Relaxed structures: GaAs0.1875Sb0.8125/InP on In0.9375Ga0.0625P(110)

Each layer is strained to the substrate's lattice, and an alloy is one quasirandom cell.

A superlattice of the two layers (As6Ga32In32P32Sb26), relaxed in r2SCAN:
128
Lattice="8.283 0 0 0 11.714 0 0 0 34.0444" pbc="T T T"
Ga 4.143 0.116 1.001
Ga 4.04 5.895 1.018
Ga 0.001 0.244 1.092
As 2.025 4.5 1.143
Sb 6.235 4.487 1.129
Ga 0.076 6.002 1.095
Sb 2.03 10.346 1.12
Sb 6.255 10.345 1.128
As 0.026 1.605 3.173
Sb 4.129 1.583 3.164
Ga 1.992 3.084 3.169
As 0.019 7.4 3.175
Sb 4.128 7.399 3.171
Ga 6.311 8.834 3.249
Ga 6.308 2.995 3.258
Ga 1.978 8.856 3.257
Ga 4.127 0.146 5.346
Ga 0.016 0.252 5.26
Ga 0.009 6.078 5.263
Sb 2.038 4.486 5.396
Sb 6.246 4.497 5.391
Ga 4.135 5.984 5.353
Sb 2.034 10.352 5.391
Sb 6.249 10.358 5.39
Sb 0.013 1.576 7.558
Sb 4.119 1.596 7.556
Ga 6.231 3.101 7.597
Sb 0.016 7.384 7.555
Sb 4.125 7.409 7.562
Ga 6.239 8.934 7.602
Ga 2.044 8.962 7.598
Ga 2.039 3.17 7.687
Ga 4.146 0.121 9.725
Ga 4.035 5.901 9.729
Ga 8.282 0.228 9.814
As 2.026 4.505 9.774
Sb 6.23 4.497 9.798
Ga 0.078 5.997 9.806
Sb 6.25 10.345 9.795
Sb 2.037 10.352 9.806
As 0.025 1.618 11.848
Ga 1.989 3.091 11.818
Sb 4.126 1.596 11.86
Ga 6.306 3.003 11.945
As 0.024 7.398 11.858
Sb 4.124 7.388 11.871
Ga 6.309 8.811 11.917
Ga 1.98 8.852 11.956
Ga 0.009 0.255 13.903
Ga 0.005 6.096 13.938
Ga 4.133 0.122 14.001
Ga 4.138 5.961 14.033
Sb 2.026 4.481 14.068
Sb 6.259 4.489 14.11
Sb 2.025 10.348 14.109
Sb 6.257 10.349 14.062
Sb 8.278 1.542 16.193
Sb 4.147 1.556 16.195
Sb 4.148 7.429 16.2
Sb 8.281 7.417 16.2
Ga 2.058 3.09 16.328
Ga 6.227 8.98 16.334
Ga 6.226 3.101 16.354
Ga 2.06 8.961 16.358
P 2.078 4.279 18.36
P 6.207 4.28 18.383
In 0 5.734 18.428
In 4.143 5.758 18.433
P 2.079 10.139 18.387
P 6.207 10.137 18.378
In 0.001 11.59 18.433
In 4.144 11.613 18.438
P 0.002 1.338 20.51
P 4.142 1.339 20.524
In 2.073 2.806 20.455
In 6.213 2.801 20.465
P 0.001 7.19 20.51
P 4.142 7.191 20.524
In 2.072 8.656 20.465
In 6.212 8.656 20.463
P 2.071 4.259 22.559
P 6.215 4.261 22.558
In 0.002 5.734 22.599
In 4.142 5.73 22.605
P 2.07 10.118 22.558
P 6.215 10.118 22.559
In 0.002 11.594 22.599
In 4.142 11.589 22.604
In 6.214 2.808 24.649
In 2.07 8.663 24.647
P 0.002 1.335 24.687
P 4.142 1.337 24.685
In 2.07 2.812 24.659
P 0.002 7.188 24.687
P 4.142 7.19 24.686
In 6.214 8.663 24.653
P 6.214 4.264 26.737
P 2.07 10.123 26.733
P 6.215 10.122 26.742
P 2.07 4.259 26.761
In 0.001 5.739 26.785
In 4.142 5.736 26.779
In 0.001 11.596 26.782
In 4.142 11.593 26.774
In 2.07 2.793 28.846
In 6.214 2.802 28.813
In 2.069 8.665 28.812
In 6.214 8.678 28.834
P 4.145 1.327 28.868
P 8.28 1.322 28.888
P 4.144 7.2 28.863
P 8.281 7.194 28.88
P 2.076 4.265 30.925
P 6.207 4.269 30.884
P 2.074 10.126 30.891
P 6.207 10.118 30.935
In 0.003 5.72 30.969
In 4.139 5.739 30.952
In 0.004 11.588 31.002
In 4.136 11.604 30.978
In 6.216 2.816 32.957
In 6.219 8.619 32.992
In 2.063 8.66 32.952
P 0.017 1.387 33.077
P 4.121 1.38 33.061
In 2.062 2.896 33.064
P 0.021 7.168 33.078
P 4.119 7.167 33.068
